Relaxed structures: CuAu(101) on MgGa2O4(001) (spinel structure)

The metal film is strained to fit the substrate, and the learned potential PET-MAD placed it. DFT then relaxed the substrate's upper half and the film's two nearest planes, with the rest of the film rigid.

The substrate's slab alone (16 Ga, 8 Mg and 32 O atoms), relaxed in r2SCAN+rVV10:
56
Lattice="5.8832 5.8832 0 -5.8832 5.8832 0 0 0 27.6401" pbc="T T F"
O 0.004 2.979 5.5
O 0.004 5.614 5.52
O -0.006 9.092 5.522
O -0.005 11.727 5.5
O -2.819 3.093 5.712
O 2.822 3.096 5.731
O -3.066 5.73 5.709
O 3.06 5.731 5.735
Mg -1.439 1.466 5.757
Mg 1.44 1.476 5.753
Ga -1.409 4.402 5.764
Ga 1.422 4.412 5.784
Ga -1.426 10.294 5.784
Ga 1.407 10.305 5.764
Mg -0.001 7.354 6.497
O -4.273 4.397 7.688
O -1.611 4.428 7.688
O 1.621 4.428 7.715
O 4.261 4.395 7.716
Ga -2.906 5.873 7.773
Ga 2.908 5.879 7.814
O -4.199 7.348 7.779
O -1.558 7.348 7.798
O 1.556 7.36 7.799
O 4.197 7.361 7.781
Ga -2.91 8.829 7.816
Ga 2.905 8.835 7.774
Mg 0 4.412 8.787
Mg 0 10.296 8.787
Ga -1.467 1.504 9.755
O -2.935 5.97 9.774
O 2.935 6.099 9.793
Ga -4.416 7.321 9.757
Ga -1.461 7.318 9.798
Ga 1.46 7.39 9.798
O -2.936 8.61 9.794
O 2.935 8.739 9.774
O 0.015 0.151 9.858
O -0.016 2.79 9.859
O -0.016 6.023 9.886
O 0.015 8.685 9.886
Mg -2.942 4.413 11.073
O -1.318 1.354 11.842
O 1.317 1.589 11.843
Ga -0.002 2.989 11.79
Mg 2.936 2.972 11.819
Ga 0.009 5.821 11.811
Mg 2.946 5.853 11.819
Ga -0.009 8.887 11.81
Ga 0.001 11.72 11.79
O 1.319 7.23 11.864
O -1.319 7.479 11.863
O -1.205 4.409 12.05
O 1.431 4.408 12.072
O -1.433 10.301 12.072
O 1.203 10.301 12.05

The strained film alone (24 Au and 24 Cu atoms), relaxed in r2SCAN+rVV10:
48
Lattice="5.8832 5.8832 0 -5.8832 5.8832 0 0 0 27.6401" pbc="T T F"
Au 1.221 1.488 13.236
Au 3.182 3.449 13.236
Au -1.721 4.43 13.236
Au 5.143 5.41 13.236
Au 0.24 6.391 13.236
Au 2.201 8.352 13.236
Cu -1.231 1.979 14.014
Cu 0.73 3.94 14.014
Cu -4.173 4.921 14.014
Cu 2.691 5.901 14.014
Cu -2.212 6.882 14.014
Cu -0.251 8.843 14.014
Cu 0.236 0.511 15.543
Cu 2.197 2.472 15.543
Cu -2.706 3.452 15.543
Cu 4.158 4.433 15.543
Cu -0.745 5.413 15.543
Cu 1.216 7.374 15.543
Au -0.254 2.961 16.329
Au 1.707 4.922 16.329
Au -3.196 5.903 16.329
Au 3.668 6.883 16.329
Au -1.235 7.864 16.329
Au 0.726 9.825 16.329
Au 1.258 1.444 18.546
Cu -1.193 1.934 18.546
Au 3.219 3.405 18.546
Cu 0.768 3.895 18.546
Au -1.683 4.386 18.546
Cu -4.135 4.876 18.546
Au 5.18 5.366 18.546
Cu 2.729 5.856 18.546
Au 0.278 6.347 18.546
Cu -2.174 6.837 18.546
Au 2.239 8.308 18.546
Cu -0.213 8.798 18.546
Au 0.101 2.601 20.762
Cu -2.35 3.092 20.762
Au 2.062 4.562 20.762
Cu -0.389 5.053 20.762
Au -2.841 5.543 20.762
Cu -5.292 6.033 20.762
Au 4.023 6.524 20.762
Cu 1.572 7.014 20.762
Au -0.88 7.504 20.762
Cu -3.331 7.994 20.762
Au 1.081 9.465 20.762
Cu -1.37 9.955 20.762
